Relaxed structures from a DFT study of Au on Mo's site at the 1/2⟨111⟩ 71° mixed dislocation in Mo (Im-3m)

They can include metastable forms and reference structures, such as a clean host or a free molecule. Learned potentials proposed many of the starting structures, and made any amorphous part.

The defect in the dipole's cell (AuMo608), relaxed in PBEsol with the first 414 atoms held:
609
Lattice="37.2058 0 -0.4518 1.2365 31.0146 0.4354 0 0 8.1315" pbc="T T T"
Mo 25.064 1.937 -0.149
Mo 32.927 1.933 -0.083
Mo 28.993 4.07 -0.117
Mo 36.82 4.25 -0.085
Mo 21.181 4.267 -0.144
Mo 25.13 6.333 -0.12
Mo 32.86 6.316 -0.112
Mo 17.371 6.608 -0.111
Mo 28.992 8.49 -0.117
Mo 36.648 8.634 -0.127
Mo 21.357 8.67 -0.1
Mo 32.789 10.741 -0.128
Mo 25.204 10.775 -0.101
Mo 21.506 13.174 -0.055
Mo 13.905 9.036 0.001
Mo 17.725 11.089 -0.047
Mo 14.124 13.567 0.037
Mo 17.855 15.637 0.018
Mo 10.41 11.468 0.111
Mo 10.399 15.875 0.106
Mo 6.924 9.01 0.228
Mo 6.688 13.537 0.182
Mo 22.271 30.952 0.219
Mo 3.434 6.584 0.337
Mo 3.089 11.046 0.273
Mo 3.693 2.279 0.429
Mo 7.634 4.643 0.438
Mo 38.205 30.953 0.424
Mo 7.77 0.3 0.521
Mo 15.705 0.194 0.643
Mo 11.747 2.535 0.604
Mo 19.779 2.158 0.719
Mo 15.888 4.507 0.737
Mo 11.963 6.821 0.708
Mo 27.685 1.873 0.775
Mo 35.569 2.031 0.842
Mo 31.592 4.093 0.797
Mo 23.794 4.17 0.767
Mo 27.705 6.286 0.785
Mo 35.445 6.386 0.794
Mo 19.969 6.503 0.786
Mo 31.546 8.502 0.784
Mo 23.896 8.584 0.795
Mo 16.336 8.886 0.841
Mo 27.727 10.72 0.792
Mo 35.31 10.815 0.764
Mo 20.198 10.967 0.831
Mo 23.987 13.062 0.827
Mo 16.582 13.432 0.902
Mo 20.321 15.509 0.894
Mo 5.072 28.987 0.946
Mo 9.275 9.206 1.041
Mo 12.848 11.391 0.952
Mo 9.16 13.642 1.036
Mo 12.898 15.846 0.98
Mo 16.654 17.957 0.961
Mo 9.136 18.08 1.014
Mo 20.443 20.052 0.958
Mo 5.331 20.204 1.024
Mo 12.914 20.298 0.997
Mo 16.745 22.435 0.993
Mo 9.094 22.517 1.004
Mo 20.672 24.516 1.003
Mo 5.196 24.632 0.994
Mo 12.935 24.733 1.003
Mo 16.847 26.849 1.021
Mo 9.049 26.926 0.991
Mo 12.955 29.146 1.013
Mo 5.542 11.198 1.137
Mo 5.418 15.718 1.07
Mo 20.862 28.861 1.069
Mo 24.936 30.825 1.146
Mo 6.079 6.699 1.244
Mo 1.978 8.735 1.219
Mo 1.771 13.242 1.159
Mo 2.253 4.361 1.279
Mo 2.436 0.066 1.365
Mo 6.379 2.417 1.367
Mo 10.411 0.344 1.469
Mo 10.405 4.759 1.465
Mo 18.37 0.067 1.57
Mo 22.428 2.039 1.639
Mo 14.434 2.425 1.569
Mo 30.302 1.872 1.702
Mo 26.396 4.1 1.68
Mo 34.199 4.157 1.712
Mo 18.549 4.379 1.656
Mo 30.28 6.28 1.691
Mo 22.553 6.41 1.687
Mo 14.726 6.717 1.691
Mo 26.442 8.519 1.693
Mo 34.1 8.553 1.686
Mo 18.83 8.77 1.719
Mo 30.258 10.707 1.687
Mo 22.694 10.862 1.719
Mo 15.277 11.234 1.798
Mo 19.039 13.299 1.776
Mo 19.135 17.845 1.843
Mo 11.562 9.219 1.891
Mo 11.65 13.653 1.893
Mo 7.902 15.827 1.942
Mo 15.384 15.757 1.855
Mo 11.649 18.09 1.903
Mo 15.437 20.244 1.889
Mo 7.852 20.278 1.916
Mo 19.283 22.349 1.888
Mo 11.648 22.529 1.905
Mo 7.78 24.703 1.9
Mo 15.511 24.686 1.909
Mo 19.46 26.752 1.932
Mo 11.648 26.949 1.905
Mo 7.714 29.086 1.871
Mo 15.577 29.082 1.937
Mo 7.973 11.368 1.982
Mo 4.231 13.387 2.03
Mo 0.83 6.478 2.149
Mo 4.482 8.855 2.097
Mo 0.609 10.919 2.105
Mo 1.02 2.149 2.216
Mo 4.919 4.491 2.198
Mo 8.834 6.815 2.218
Mo 5.109 0.192 2.293
Mo 9.07 2.532 2.331
Mo 13.05 0.301 2.416
Mo 17.114 2.289 2.507
Mo 13.177 4.653 2.495
Mo 25.064 1.937 2.562
Mo 32.927 1.933 2.628
Mo 28.993 4.07 2.593
Mo 36.82 4.25 2.625
Mo 21.181 4.267 2.567
Mo 25.13 6.333 2.59
Mo 32.86 6.316 2.599
Mo 17.371 6.608 2.6
Mo 28.992 8.49 2.594
Mo 36.648 8.634 2.584
Mo 21.357 8.67 2.61
Mo 32.789 10.741 2.583
Mo 25.204 10.775 2.61
Mo 13.905 9.036 2.712
Mo 17.725 11.089 2.663
Mo 21.506 13.174 2.656
Mo 14.124 13.567 2.748
Mo 17.855 15.637 2.729
Mo 10.41 11.467 2.822
Mo 10.399 15.875 2.816
Mo 6.629 18.014 2.839
Mo 14.158 18.044 2.789
Mo 17.947 20.157 2.78
Mo 10.383 20.311 2.812
Mo 6.541 22.465 2.813
Mo 14.199 22.5 2.805
Mo 18.088 24.609 2.811
Mo 10.36 24.739 2.807
Mo 6.441 26.862 2.786
Mo 14.244 26.919 2.819
Mo 10.339 29.147 2.796
Mo 6.924 9.01 2.939
Mo 6.688 13.537 2.893
Mo 18.212 28.98 2.86
Mo 22.271 30.952 2.93
Mo 3.434 6.584 3.047
Mo 3.089 11.046 2.983
Mo 3.693 2.279 3.139
Mo 7.634 4.643 3.148
Mo 38.205 30.953 3.135
Mo 7.77 0.3 3.232
Mo 11.747 2.535 3.315
Mo 15.705 0.194 3.353
Mo 19.779 2.158 3.43
Mo 15.888 4.507 3.448
Mo 11.963 6.821 3.419
Mo 27.685 1.873 3.485
Mo 31.592 4.093 3.508
Mo 23.794 4.17 3.477
Mo 27.705 6.286 3.495
Mo 35.445 6.386 3.505
Mo 19.969 6.503 3.497
Mo 31.546 8.502 3.495
Mo 23.896 8.584 3.505
Mo 27.727 10.72 3.502
Mo 35.31 10.815 3.475
Mo 20.198 10.967 3.542
Mo 23.987 13.062 3.537
Mo 35.569 2.031 3.553
Mo 16.336 8.886 3.552
Mo 16.582 13.432 3.612
Mo 20.321 15.509 3.605
Mo 12.848 11.391 3.662
Mo 9.16 13.642 3.746
Mo 12.898 15.846 3.691
Mo 16.654 17.957 3.672
Mo 9.136 18.08 3.725
Mo 20.443 20.052 3.668
Mo 5.331 20.204 3.735
Mo 12.914 20.298 3.707
Mo 16.745 22.435 3.704
Mo 9.094 22.517 3.714
Mo 20.672 24.516 3.713
Mo 5.196 24.632 3.704
Mo 12.935 24.733 3.714
Mo 16.847 26.849 3.732
Mo 9.049 26.926 3.701
Mo 5.072 28.987 3.657
Mo 12.955 29.146 3.724
Mo 9.274 9.205 3.752
Mo 5.542 11.198 3.848
Mo 5.418 15.718 3.78
Mo 20.862 28.861 3.78
Mo 1.978 8.735 3.929
Mo 1.771 13.242 3.869
Mo 24.936 30.825 3.857
Mo 2.253 4.361 3.99
Mo 6.079 6.699 3.954
Mo 2.436 0.066 4.075
Mo 6.379 2.417 4.078
Mo 10.411 0.344 4.179
Mo 10.405 4.759 4.176
Mo 18.37 0.067 4.28
Mo 22.428 2.039 4.349
Mo 14.434 2.425 4.279
Mo 30.302 1.872 4.413
Mo 26.396 4.1 4.39
Mo 34.199 4.157 4.423
Mo 18.549 4.379 4.367
Mo 30.28 6.28 4.402
Mo 22.553 6.41 4.398
Mo 14.726 6.717 4.402
Mo 26.442 8.519 4.404
Mo 34.1 8.553 4.396
Mo 18.83 8.77 4.429
Mo 30.258 10.707 4.397
Mo 22.694 10.862 4.429
Mo 15.277 11.234 4.509
Mo 19.039 13.299 4.487
Mo 11.562 9.219 4.602
Mo 11.65 13.653 4.603
Mo 15.384 15.757 4.565
Mo 19.135 17.845 4.553
Mo 11.649 18.09 4.613
Mo 15.437 20.244 4.6
Mo 7.852 20.278 4.627
Mo 19.283 22.349 4.599
Mo 11.648 22.529 4.616
Mo 7.78 24.703 4.61
Mo 15.511 24.686 4.619
Mo 19.46 26.752 4.642
Mo 11.648 26.949 4.616
Mo 7.714 29.086 4.581
Mo 15.577 29.082 4.647
Mo 7.973 11.368 4.693
Mo 4.231 13.387 4.741
Mo 7.902 15.827 4.653
Mo 4.482 8.855 4.808
Mo 0.609 10.919 4.816
Mo 1.02 2.149 4.926
Mo 4.919 4.491 4.909
Mo 0.83 6.478 4.86
Mo 8.834 6.815 4.928
Mo 5.109 0.192 5.004
Mo 9.07 2.532 5.041
Mo 13.05 0.301 5.126
Mo 17.114 2.289 5.218
Mo 13.177 4.653 5.205
Mo 25.064 1.937 5.272
Mo 32.927 1.933 5.338
Mo 28.993 4.07 5.304
Mo 36.82 4.25 5.336
Mo 21.181 4.267 5.277
Mo 25.13 6.333 5.301
Mo 32.86 6.316 5.309
Mo 17.371 6.608 5.31
Mo 28.992 8.49 5.304
Mo 36.648 8.634 5.294
Mo 21.357 8.67 5.321
Mo 32.788 10.741 5.293
Mo 25.204 10.775 5.32
Mo 13.905 9.036 5.422
Mo 17.725 11.089 5.374
Mo 21.506 13.174 5.366
Mo 17.855 15.637 5.439
Mo 10.41 11.467 5.532
Mo 14.124 13.567 5.459
Mo 10.399 15.875 5.527
Mo 14.158 18.044 5.5
Mo 17.947 20.157 5.49
Mo 10.383 20.311 5.522
Mo 6.541 22.465 5.524
Mo 14.199 22.5 5.516
Mo 18.088 24.609 5.522
Mo 10.36 24.739 5.518
Mo 6.441 26.862 5.497
Mo 14.244 26.919 5.529
Mo 10.339 29.147 5.507
Mo 6.924 9.01 5.649
Mo 6.688 13.537 5.603
Mo 6.629 18.014 5.55
Mo 18.212 28.98 5.57
Mo 22.271 30.952 5.64
Mo 3.089 11.046 5.694
Mo 3.693 2.279 5.85
Mo 3.434 6.584 5.758
Mo 38.205 30.953 5.845
Mo 7.77 0.3 5.942
Mo 7.634 4.642 5.859
Mo 11.747 2.535 6.025
Mo 15.705 0.194 6.064
Mo 19.779 2.158 6.14
Mo 11.963 6.821 6.129
Mo 27.685 1.873 6.196
Mo 31.592 4.093 6.218
Mo 23.794 4.17 6.188
Mo 15.888 4.507 6.158
Mo 27.705 6.286 6.206
Mo 35.445 6.386 6.215
Mo 19.969 6.503 6.207
Mo 31.546 8.502 6.205
Mo 23.896 8.584 6.216
Mo 27.727 10.72 6.213
Mo 35.31 10.815 6.185
Mo 23.987 13.062 6.248
Mo 35.569 2.031 6.263
Mo 16.336 8.886 6.262
Mo 20.198 10.967 6.252
Mo 16.582 13.432 6.323
Mo 20.321 15.509 6.315
Mo 12.848 11.39 6.373
Mo 12.898 15.846 6.401
Mo 16.654 17.957 6.382
Mo 9.136 18.08 6.435
Mo 20.443 20.052 6.379
Mo 5.331 20.204 6.445
Mo 12.914 20.298 6.418
Mo 16.745 22.435 6.415
Mo 9.094 22.517 6.425
Mo 20.672 24.516 6.424
Mo 5.196 24.632 6.415
Mo 12.935 24.733 6.424
Mo 16.847 26.849 6.442
Mo 9.049 26.926 6.412
Mo 5.072 28.987 6.367
Mo 12.955 29.146 6.434
Mo 9.274 9.206 6.463
Mo 9.16 13.642 6.457
Mo 5.418 15.718 6.491
Mo 20.862 28.861 6.49
Mo 1.978 8.735 6.64
Mo 5.542 11.198 6.558
Mo 1.771 13.242 6.58
Mo 24.936 30.826 6.567
Mo 2.253 4.361 6.7
Mo 6.079 6.699 6.665
Mo 2.436 0.066 6.786
Mo 6.379 2.417 6.789
Mo 10.411 0.344 6.89
Mo 10.405 4.758 6.887
Mo 18.37 0.067 6.991
Mo 14.434 2.425 6.99
Mo 30.302 1.872 7.124
Mo 22.428 2.039 7.06
Mo 26.396 4.1 7.101
Mo 34.199 4.157 7.134
Mo 18.549 4.379 7.078
Mo 30.28 6.28 7.113
Mo 22.553 6.41 7.109
Mo 14.726 6.717 7.113
Mo 26.442 8.519 7.115
Mo 34.1 8.553 7.107
Mo 18.83 8.77 7.14
Mo 30.258 10.707 7.108
Mo 22.694 10.862 7.14
Mo 15.277 11.234 7.22
Mo 19.039 13.299 7.198
Mo 11.562 9.219 7.313
Mo 11.65 13.653 7.314
Mo 15.384 15.757 7.276
Mo 19.135 17.845 7.264
Mo 11.649 18.09 7.324
Mo 15.437 20.244 7.311
Mo 7.852 20.278 7.338
Mo 19.283 22.349 7.31
Mo 11.648 22.529 7.327
Mo 7.78 24.703 7.321
Mo 15.511 24.686 7.33
Mo 11.648 26.949 7.327
Mo 7.714 29.086 7.292
Mo 7.973 11.368 7.404
Mo 7.902 15.827 7.364
Mo 19.46 26.752 7.353
Mo 15.577 29.082 7.358
Mo 4.482 8.855 7.519
Mo 0.609 10.919 7.527
Mo 4.231 13.387 7.452
Mo 1.02 2.149 7.637
Mo 4.919 4.491 7.62
Mo 0.83 6.478 7.571
Mo 8.834 6.815 7.639
Mo 5.109 0.192 7.715
Mo 13.05 0.301 7.837
Mo 9.07 2.532 7.752
Mo 17.114 2.289 7.929
Mo 13.177 4.653 7.916
Mo 14.158 18.044 8.211
Mo 17.947 20.157 8.201
Mo 10.383 20.311 8.233
Mo 6.541 22.465 8.235
Mo 14.199 22.5 8.227
Mo 18.088 24.609 8.233
Mo 10.36 24.739 8.229
Mo 6.441 26.862 8.208
Mo 14.244 26.919 8.24
Mo 10.339 29.147 8.218
Mo 6.629 18.014 8.261
Mo 18.212 28.98 8.281
Mo 36.504 13.108 -0.168
Mo 28.991 12.93 -0.114
Mo 32.739 15.191 -0.15
Mo 25.258 15.264 -0.067
Mo 21.604 17.72 0.011
Mo 25.367 19.787 -0.012
Mo 21.811 22.248 0.068
Mo 25.902 24.307 0.088
Mo 22.09 26.64 0.131
Mo 2.951 15.579 0.202
Mo 26.202 28.598 0.215
Mo 30.216 26.266 0.303
Mo 30.231 30.677 0.316
Mo 34.261 28.598 0.42
Mo 34.552 24.303 0.554
Mo 35.222 15.299 0.723
Mo 35.111 19.809 0.674
Mo 31.504 12.94 0.775
Mo 27.744 15.177 0.809
Mo 31.482 17.37 0.758
Mo 27.802 19.644 0.824
Au 31.399 21.889 0.791
Mo 24.062 17.588 0.885
Mo 24.307 22.133 0.944
Mo 1.463 22.283 1.029
Mo 24.747 26.516 1.046
Mo 1.179 26.656 0.964
Mo 1.667 17.772 1.088
Mo 28.612 24.219 1.07
Mo 28.889 28.486 1.175
Mo 32.989 26.351 1.337
Mo 32.871 30.717 1.264
Mo 36.946 28.736 1.36
Mo 37.559 19.966 1.527
Mo 37.208 24.435 1.46
Mo 37.693 15.434 1.592
Mo 33.956 17.475 1.622
Mo 33.837 21.982 1.649
Mo 26.482 12.975 1.709
Mo 34.011 13.004 1.661
Mo 30.241 15.146 1.684
Mo 26.523 17.46 1.748
Mo 30.23 19.53 1.687
Mo 22.787 15.382 1.77
Mo 22.919 19.93 1.833
Mo 26.749 21.991 1.786
Mo 3.996 22.384 1.918
Mo 23.267 24.411 1.896
Mo 3.82 26.769 1.876
Mo 4.139 17.906 1.962
Mo 27.45 26.376 1.996
Mo 23.524 28.732 1.99
Mo 27.59 30.72 2.08
Mo 31.567 28.482 2.158
Mo 35.532 30.824 2.205
Mo 31.775 24.17 2.252
Mo 35.712 26.519 2.302
Mo 36.199 22.154 2.433
Mo 36.503 13.11 2.542
Mo 36.414 17.624 2.481
Mo 32.671 19.655 2.518
Mo 28.99 12.929 2.597
Mo 32.739 15.192 2.563
Mo 25.258 15.265 2.643
Mo 28.992 17.362 2.609
Mo 29.134 21.818 2.554
Mo 21.603 17.72 2.721
Mo 25.372 19.79 2.697
Mo 2.414 28.869 2.736
Mo 21.811 22.248 2.779
Mo 25.903 24.304 2.802
Mo 2.606 24.542 2.807
Mo 22.091 26.64 2.841
Mo 2.952 15.579 2.913
Mo 2.832 20.097 2.852
Mo 26.204 28.596 2.927
Mo 30.226 26.255 3.007
Mo 30.23 30.676 3.025
Mo 34.259 28.596 3.126
Mo 34.551 24.322 3.269
Mo 35.223 15.297 3.435
Mo 35.113 19.801 3.389
Mo 31.504 12.94 3.487
Mo 27.742 15.173 3.52
Mo 31.482 17.373 3.471
Mo 27.804 19.638 3.536
Mo 31.41 21.796 3.509
Mo 24.064 17.588 3.595
Mo 24.305 22.132 3.653
Mo 1.465 22.282 3.746
Mo 1.18 26.655 3.676
Mo 1.667 17.773 3.8
Mo 28.661 24.197 3.767
Mo 24.747 26.516 3.758
Mo 28.89 28.489 3.885
Mo 32.992 26.372 4.043
Mo 32.87 30.718 3.974
Mo 36.946 28.736 4.069
Mo 37.558 19.969 4.239
Mo 37.204 24.434 4.174
Mo 37.694 15.434 4.302
Mo 33.949 17.486 4.325
Mo 33.726 21.991 4.325
Mo 26.483 12.977 4.421
Mo 34.01 13.002 4.371
Mo 30.24 15.145 4.394
Mo 30.239 19.555 4.393
Mo 22.787 15.383 4.48
Mo 26.523 17.454 4.457
Mo 22.916 19.928 4.542
Mo 26.758 21.99 4.477
Mo 3.993 22.384 4.629
Mo 23.267 24.412 4.606
Mo 3.82 26.769 4.585
Mo 4.139 17.906 4.672
Mo 27.462 26.367 4.703
Mo 23.525 28.732 4.701
Mo 27.59 30.721 4.791
Mo 31.765 24.232 4.935
Mo 31.567 28.488 4.869
Mo 35.53 30.823 4.917
Mo 35.715 26.521 5.016
Mo 36.15 22.158 5.145
Mo 36.411 17.623 5.193
Mo 32.673 19.643 5.244
Mo 28.991 12.928 5.308
Mo 36.503 13.109 5.253
Mo 32.741 15.191 5.273
Mo 28.998 17.378 5.321
Mo 29.096 21.785 5.28
Mo 25.256 15.263 5.354
Mo 21.604 17.72 5.432
Mo 25.369 19.79 5.405
Mo 2.413 28.868 5.447
Mo 21.809 22.247 5.489
Mo 25.912 24.302 5.51
Mo 2.604 24.542 5.519
Mo 2.951 15.58 5.624
Mo 2.831 20.097 5.565
Mo 22.091 26.64 5.552
Mo 26.204 28.597 5.636
Mo 30.217 26.277 5.717
Mo 30.231 30.676 5.737
Mo 34.26 28.598 5.837
Mo 34.546 24.314 5.978
Mo 35.223 15.295 6.143
Mo 35.104 19.815 6.092
Mo 31.504 12.94 6.196
Mo 27.743 15.176 6.229
Mo 31.478 17.376 6.18
Mo 27.794 19.631 6.25
Mo 31.355 21.845 6.181
Mo 24.062 17.588 6.305
Mo 24.303 22.135 6.357
Mo 1.179 26.656 6.386
Mo 1.666 17.773 6.509
Mo 1.462 22.283 6.453
Mo 28.687 24.19 6.481
Mo 24.749 26.514 6.467
Mo 28.887 28.488 6.596
Mo 32.873 30.719 6.686
Mo 33.006 26.378 6.759
Mo 36.946 28.736 6.781
Mo 37.554 19.969 6.947
Mo 37.2 24.432 6.882
Mo 37.693 15.434 7.014
Mo 33.957 17.472 7.038
Mo 26.482 12.976 7.132
Mo 34.012 13.002 7.083
Mo 30.24 15.146 7.104
Mo 30.244 19.572 7.112
Mo 33.69 21.994 7.052
Mo 22.786 15.382 7.191
Mo 26.52 17.456 7.169
Mo 26.716 21.982 7.188
Mo 22.915 19.929 7.253
Mo 3.995 22.385 7.34
Mo 23.265 24.413 7.318
Mo 3.82 26.769 7.297
Mo 4.14 17.906 7.383
Mo 27.456 26.374 7.409
Mo 23.525 28.732 7.41
Mo 27.59 30.72 7.502
Mo 31.709 24.253 7.594
Mo 31.569 28.486 7.58
Mo 35.532 30.824 7.627
Mo 35.713 26.517 7.727
Mo 36.168 22.158 7.838
Mo 36.411 17.628 7.901
Mo 32.686 19.626 7.941
Mo 28.992 17.37 8.025
Mo 29.008 21.808 7.975
Mo 2.605 24.541 8.227
Mo 2.414 28.869 8.157
Mo 2.829 20.098 8.273
